Relaxed structures: R-3m TlErS2(0001) on Pm-3m SrTiO3(100)

6 cells of TlErS2(0001) on 5 of SrTiO3(100), with [11-20] along [010]; the film is strained by −1.1% and −4.8% in the plane and +2.4% along its normal. The learned potential PET-MAD placed the film on the substrate, for up to three pairs of terminations. DFT then relaxed up to 6 Å on each side of the interface, with the rest of the substrate held and the rest of the film rigid, and the same atoms of each slab alone.

The interface (18 Er, 75 O, 36 S, 25 Sr, 25 Ti and 18 Tl atoms), relaxed in r2SCAN+rVV10:
197
Lattice="3.902 0 0 0 19.5099 0 0 0 56" pbc="T T F"
O 1.948 1.948 6.701
O 1.948 5.85 6.701
O 1.948 9.752 6.701
O 1.948 13.654 6.701
O 1.948 17.556 6.701
Sr 0.004 0.002 6.91
Sr 0.004 3.904 6.91
Sr 0.004 7.806 6.91
Sr 0.004 11.708 6.91
Sr 0.004 15.61 6.91
O 3.901 1.949 8.647
Ti 1.952 1.952 8.602
O 1.95 3.9 8.646
Ti 1.952 5.854 8.602
O 3.901 5.851 8.647
O 1.95 7.802 8.646
Ti 1.952 9.756 8.602
O 3.901 9.753 8.647
O 1.95 11.704 8.646
Ti 1.952 13.658 8.602
O 3.901 13.655 8.647
O 1.95 15.606 8.646
Ti 1.952 17.56 8.602
O 3.901 17.557 8.647
O 1.95 19.508 8.646
O 1.95 1.949 10.613
O 1.95 5.851 10.613
O 1.95 9.753 10.613
O 1.95 13.655 10.613
O 1.95 17.557 10.613
Sr 0.002 0.001 10.655
Sr 0.002 3.903 10.655
Sr 0.002 7.805 10.655
Sr 0.002 11.707 10.655
Sr 0.002 15.609 10.655
O 1.951 0 12.548
O 0 1.951 12.548
Ti 1.951 1.951 12.548
O 1.951 3.902 12.548
O 0 5.853 12.548
Ti 1.951 5.853 12.548
O 1.951 7.804 12.548
O 0 9.755 12.548
Ti 1.951 9.755 12.548
O 1.951 11.706 12.548
O 0 13.657 12.548
Ti 1.951 13.657 12.548
O 1.951 15.608 12.548
O 0 17.559 12.548
Ti 1.951 17.559 12.548
Sr 0 0 14.499
O 1.951 1.951 14.499
Sr 0 3.902 14.499
O 1.951 5.853 14.499
Sr 0 7.804 14.499
O 1.951 9.755 14.499
Sr 0 11.706 14.499
O 1.951 13.657 14.499
Sr 0 15.608 14.499
O 1.951 17.559 14.499
O 1.951 0 16.45
O 0 1.951 16.45
Ti 1.951 1.951 16.45
O 1.951 3.902 16.45
O 0 5.853 16.45
Ti 1.951 5.853 16.45
O 1.951 7.804 16.45
O 0 9.755 16.45
Ti 1.951 9.755 16.45
O 1.951 11.706 16.45
O 0 13.657 16.45
Ti 1.951 13.657 16.45
O 1.951 15.608 16.45
O 0 17.559 16.45
Ti 1.951 17.559 16.45
Sr 0 0 18.401
O 1.951 1.951 18.401
Sr 0 3.902 18.401
O 1.951 5.853 18.401
Sr 0 7.804 18.401
O 1.951 9.755 18.401
Sr 0 11.706 18.401
O 1.951 13.657 18.401
Sr 0 15.608 18.401
O 1.951 17.559 18.401
O 1.971 0 20.346
Ti 1.919 1.939 20.323
O 0.019 1.957 20.326
O 1.97 3.913 20.343
Ti 1.921 5.843 20.328
O 0.015 5.861 20.35
O 1.97 7.807 20.342
Ti 1.921 9.741 20.324
O 0.017 9.761 20.336
Ti 1.921 13.649 20.324
O 0.016 13.663 20.339
O 1.971 15.614 20.34
Ti 1.919 17.547 20.328
O 0.016 17.561 20.348
O 1.97 11.713 20.352
O 1.984 1.967 22.273
O 1.967 5.865 22.319
O 1.973 9.751 22.293
O 1.972 13.688 22.298
O 1.967 17.56 22.315
Sr 3.876 3.895 22.385
Sr 3.879 7.782 22.414
Sr 3.88 11.693 22.385
Sr 3.878 15.599 22.407
Sr 3.875 19.49 22.394
Ti 1.888 1.908 24.114
O 0.05 1.98 24.103
Ti 1.898 9.721 24.13
Ti 1.898 13.602 24.134
O 1.991 0.045 24.229
O 1.992 3.931 24.243
Ti 1.895 5.798 24.163
O 0.046 5.886 24.242
O 0.044 9.795 24.181
O 1.99 11.742 24.203
O 0.044 13.678 24.188
Ti 1.894 17.523 24.159
O 0.045 17.59 24.236
O 1.99 7.849 24.256
O 1.99 15.647 24.267
Tl 3.878 8.416 27.114
Tl 3.875 15.123 27.078
Tl 3.86 2.006 27.218
S 1.927 7.361 29.032
S 3.878 10.628 29.013
S 1.927 13.911 28.977
S 3.876 17.185 29.05
S 1.918 0.889 29.056
S 3.876 4.146 29.07
Er 1.927 9.601 30.529
Er 3.878 12.82 30.508
Er 1.925 16.09 30.536
Er 1.924 3.099 30.579
Er 3.877 6.325 30.583
Er 3.873 19.323 30.596
S 3.875 2.014 32.109
S 1.926 5.287 32.109
S 3.878 8.523 32.083
S 1.927 11.794 32.054
S 3.877 15.01 32.065
S 1.923 18.279 32.101
Tl 1.929 0.992 34.358
Tl 3.88 4.244 34.358
Tl 1.929 7.495 34.358
Tl 3.88 10.747 34.358
Tl 1.929 13.998 34.358
Tl 3.88 17.25 34.358
S 1.925 3.138 36.659
S 3.876 6.39 36.659
S 1.925 9.642 36.659
S 3.876 12.893 36.659
S 1.925 16.145 36.659
S 3.876 19.397 36.659
Er 3.877 2.074 38.187
Er 1.926 5.326 38.187
Er 3.877 8.578 38.187
Er 1.926 11.829 38.187
Er 3.877 15.081 38.187
Er 1.926 18.333 38.187
S 1.925 1.009 39.72
S 3.876 4.26 39.72
S 1.925 7.512 39.72
S 3.876 10.764 39.72
S 1.925 14.015 39.72
S 3.876 17.267 39.72
Tl 1.929 3.16 42.007
Tl 3.88 6.411 42.007
Tl 1.929 9.663 42.007
Tl 3.88 12.915 42.007
Tl 1.929 16.166 42.007
Tl 3.88 19.418 42.007
S 3.873 2.149 44.277
S 1.923 5.361 44.285
S 3.873 8.652 44.277
S 1.923 11.864 44.285
S 3.873 15.156 44.277
S 1.923 18.367 44.285
Er 1.923 1.056 45.836
Er 1.923 7.559 45.836
Er 1.923 14.063 45.836
Er 3.874 4.333 45.86
Er 3.874 10.836 45.86
Er 3.874 17.339 45.86
S 3.874 0.016 47.389
S 1.923 3.254 47.436
S 3.874 6.519 47.389
S 1.923 9.757 47.436
S 3.874 13.022 47.389
S 1.923 16.261 47.436
Tl 3.874 2.113 49.32
Tl 3.874 8.616 49.32
Tl 3.874 15.119 49.32

The strained slab of R-3m TlErS2(0001) alone (18 Er, 36 S and 18 Tl atoms), relaxed in r2SCAN+rVV10:
72
Lattice="3.902 0 0 0 19.5099 0 0 0 35.84" pbc="T T F"
Tl 3.888 2.022 6.865
Tl 3.888 8.525 6.865
Tl 3.888 15.029 6.865
S 1.937 0.883 8.735
S 1.937 7.386 8.735
S 1.937 13.889 8.735
S 3.888 4.13 8.774
S 3.888 10.633 8.774
S 3.888 17.137 8.774
Er 1.937 3.081 10.284
Er 3.888 6.309 10.28
Er 1.937 9.584 10.284
Er 3.888 12.812 10.28
Er 1.937 16.087 10.284
Er 3.888 19.316 10.28
S 3.888 1.996 11.813
S 1.937 5.278 11.807
S 3.888 8.499 11.813
S 1.937 11.781 11.807
S 3.888 15.002 11.813
S 1.937 18.284 11.807
Tl 1.938 0.979 14.095
Tl 3.889 4.231 14.095
Tl 1.938 7.482 14.095
Tl 3.889 10.734 14.095
Tl 1.938 13.985 14.095
Tl 3.889 17.237 14.095
S 1.934 3.125 16.396
S 3.885 6.377 16.396
S 1.934 9.629 16.396
S 3.885 12.88 16.396
S 1.934 16.132 16.396
S 3.885 19.384 16.396
Er 3.886 2.062 17.924
Er 1.935 5.313 17.924
Er 3.886 8.565 17.924
Er 1.935 11.816 17.924
Er 3.886 15.068 17.924
Er 1.935 18.32 17.924
S 1.934 0.996 19.457
S 3.885 4.247 19.457
S 1.934 7.499 19.457
S 3.885 10.751 19.457
S 1.934 14.002 19.457
S 3.885 17.254 19.457
Tl 1.938 3.147 21.745
Tl 3.889 6.398 21.745
Tl 1.938 9.65 21.745
Tl 3.889 12.902 21.745
Tl 1.938 16.153 21.745
Tl 3.889 19.405 21.745
S 3.882 2.136 24.014
S 1.931 5.348 24.022
S 3.882 8.64 24.014
S 1.931 11.851 24.022
S 3.882 15.143 24.014
S 1.931 18.354 24.022
Er 1.932 1.043 25.573
Er 3.883 4.32 25.598
Er 1.932 7.546 25.573
Er 3.883 10.823 25.598
Er 1.932 14.05 25.573
Er 3.883 17.326 25.598
S 3.883 0.003 27.127
S 3.883 6.506 27.127
S 3.883 13.009 27.127
S 1.931 3.241 27.173
S 1.931 9.745 27.173
S 1.931 16.248 27.173
Tl 3.883 2.1 29.057
Tl 3.883 8.603 29.057
Tl 3.883 15.106 29.057

The interface (18 Er, 75 O, 36 S, 25 Sr, 25 Ti and 18 Tl atoms), relaxed in r2SCAN+rVV10:
197
Lattice="3.902 0 0 0 19.5099 0 0 0 56" pbc="T T F"
O 1.989 0.035 6.593
O 0.046 1.98 6.599
O 1.989 3.937 6.593
O 0.046 5.881 6.599
O 1.989 7.839 6.593
O 0.046 9.783 6.599
O 1.989 11.741 6.593
O 0.046 13.685 6.599
O 1.989 15.643 6.593
O 0.046 17.587 6.599
Ti 1.89 1.905 6.686
Ti 1.89 5.806 6.686
Ti 1.89 9.708 6.686
Ti 1.89 13.61 6.686
Ti 1.89 17.512 6.686
Sr 3.867 3.886 8.427
Sr 3.867 7.787 8.427
Sr 3.867 11.69 8.427
Sr 3.867 15.591 8.427
Sr 3.867 19.494 8.427
O 1.97 1.957 8.527
O 1.97 5.859 8.527
O 1.97 9.761 8.527
O 1.97 13.663 8.527
O 1.97 17.565 8.527
O 1.979 0 10.478
Ti 1.908 1.948 10.495
O 0.022 1.952 10.477
O 1.979 3.902 10.478
Ti 1.908 5.85 10.495
O 0.022 5.854 10.477
O 1.979 7.804 10.478
O 0.022 9.756 10.477
Ti 1.908 9.752 10.495
O 1.979 11.707 10.478
O 0.022 13.658 10.477
Ti 1.908 13.654 10.495
O 1.979 15.608 10.478
O 0.022 17.56 10.477
Ti 1.908 17.556 10.495
Sr 0 0 12.417
O 1.951 1.951 12.417
Sr 0 3.902 12.417
O 1.951 5.853 12.417
Sr 0 7.804 12.417
O 1.951 9.755 12.417
Sr 0 11.706 12.417
O 1.951 13.657 12.417
Sr 0 15.608 12.417
O 1.951 17.559 12.417
O 1.951 0 14.368
O 0 1.951 14.368
Ti 1.951 1.951 14.368
O 1.951 3.902 14.368
O 0 5.853 14.368
Ti 1.951 5.853 14.368
O 1.951 7.804 14.368
O 0 9.755 14.368
Ti 1.951 9.755 14.368
O 1.951 11.706 14.368
O 0 13.657 14.368
Ti 1.951 13.657 14.368
O 1.951 15.608 14.368
O 0 17.559 14.368
Ti 1.951 17.559 14.368
Sr 0 0 16.319
O 1.951 1.951 16.319
Sr 0 3.902 16.319
O 1.951 5.853 16.319
Sr 0 7.804 16.319
O 1.951 9.755 16.319
Sr 0 11.706 16.319
O 1.951 13.657 16.319
Sr 0 15.608 16.319
O 1.951 17.559 16.319
O 1.951 0 18.27
O 0 1.951 18.27
Ti 1.951 1.951 18.27
O 1.951 3.902 18.27
O 0 5.853 18.27
Ti 1.951 5.853 18.27
O 1.951 7.804 18.27
O 0 9.755 18.27
Ti 1.951 9.755 18.27
O 1.951 11.706 18.27
O 0 13.657 18.27
Ti 1.951 13.657 18.27
O 1.951 15.608 18.27
O 0 17.559 18.27
Ti 1.951 17.559 18.27
Sr 3.901 0.004 20.171
O 1.951 1.95 20.22
Sr 3.901 3.899 20.17
O 1.95 5.847 20.206
Sr 3.901 7.809 20.164
O 1.951 9.76 20.213
Sr 3.901 11.706 20.173
O 1.951 13.651 20.212
Sr 3.901 15.605 20.165
O 1.951 17.566 20.208
O 1.95 0.004 22.181
Ti 1.95 1.953 22.229
O 3.901 1.951 22.195
O 1.949 3.897 22.174
O 3.9 5.846 22.156
Ti 1.95 5.85 22.203
O 1.949 7.804 22.157
Ti 1.948 9.761 22.22
O 3.901 9.759 22.177
O 1.95 11.706 22.181
Ti 1.948 13.654 22.218
O 3.901 13.653 22.174
O 1.95 15.608 22.155
Ti 1.948 17.564 22.205
O 3.901 17.566 22.158
Sr 3.9 3.928 23.924
Sr 3.898 7.787 23.877
Sr 3.898 11.708 23.943
Sr 3.897 15.624 23.877
Sr 3.899 19.49 23.926
O 1.95 5.853 24.103
O 1.951 9.753 24.13
O 1.952 13.659 24.127
O 1.95 17.553 24.107
O 1.951 1.956 24.153
Tl 0.092 1.932 27.126
Tl 0.094 8.507 27.204
Tl 0.092 14.884 27.22
S 2.028 0.791 29.027
S 0.077 4.052 29.046
S 2.03 7.316 29.042
S 0.077 10.57 29.081
S 2.029 13.794 29.063
S 0.077 17.047 29.082
Er 2.028 2.996 30.559
Er 0.078 6.222 30.572
Er 2.028 9.497 30.593
Er 0.078 12.733 30.616
Er 2.028 16.016 30.593
Er 0.077 19.239 30.574
S 0.076 1.922 32.099
S 2.028 5.191 32.096
S 0.077 8.417 32.112
S 2.028 11.692 32.124
S 0.077 14.924 32.125
S 2.027 18.207 32.112
Tl 2.026 0.9 34.394
Tl 0.075 4.152 34.394
Tl 2.026 7.404 34.394
Tl 0.075 10.655 34.394
Tl 2.026 13.907 34.394
Tl 0.075 17.159 34.394
S 2.021 3.047 36.694
S 0.07 6.299 36.694
S 2.021 9.55 36.694
S 0.07 12.802 36.694
S 2.021 16.053 36.694
S 0.07 19.305 36.694
Er 0.072 1.983 38.223
Er 2.023 5.234 38.223
Er 0.072 8.486 38.223
Er 2.023 11.738 38.223
Er 0.072 14.989 38.223
Er 2.023 18.241 38.223
S 2.022 0.917 39.756
S 0.071 4.169 39.756
S 2.022 7.42 39.756
S 0.071 10.672 39.756
S 2.022 13.924 39.756
S 0.071 17.175 39.756
Tl 2.026 3.068 42.043
Tl 0.075 6.32 42.043
Tl 2.026 9.571 42.043
Tl 0.075 12.823 42.043
Tl 2.026 16.075 42.043
Tl 0.075 19.326 42.043
S 0.068 2.058 44.312
S 2.019 5.269 44.321
S 0.068 8.561 44.312
S 2.019 11.772 44.321
S 0.068 15.064 44.312
S 2.019 18.276 44.321
Er 2.02 0.965 45.872
Er 0.069 4.241 45.896
Er 2.02 7.468 45.872
Er 0.069 10.744 45.896
Er 2.02 13.971 45.872
Er 0.069 17.248 45.896
S 0.069 6.428 47.425
S 0.069 12.931 47.425
S 0.069 19.434 47.425
S 2.019 3.163 47.471
S 2.019 9.666 47.471
S 2.019 16.169 47.471
Tl 0.069 2.021 49.355
Tl 0.069 8.525 49.355
Tl 0.069 15.028 49.355
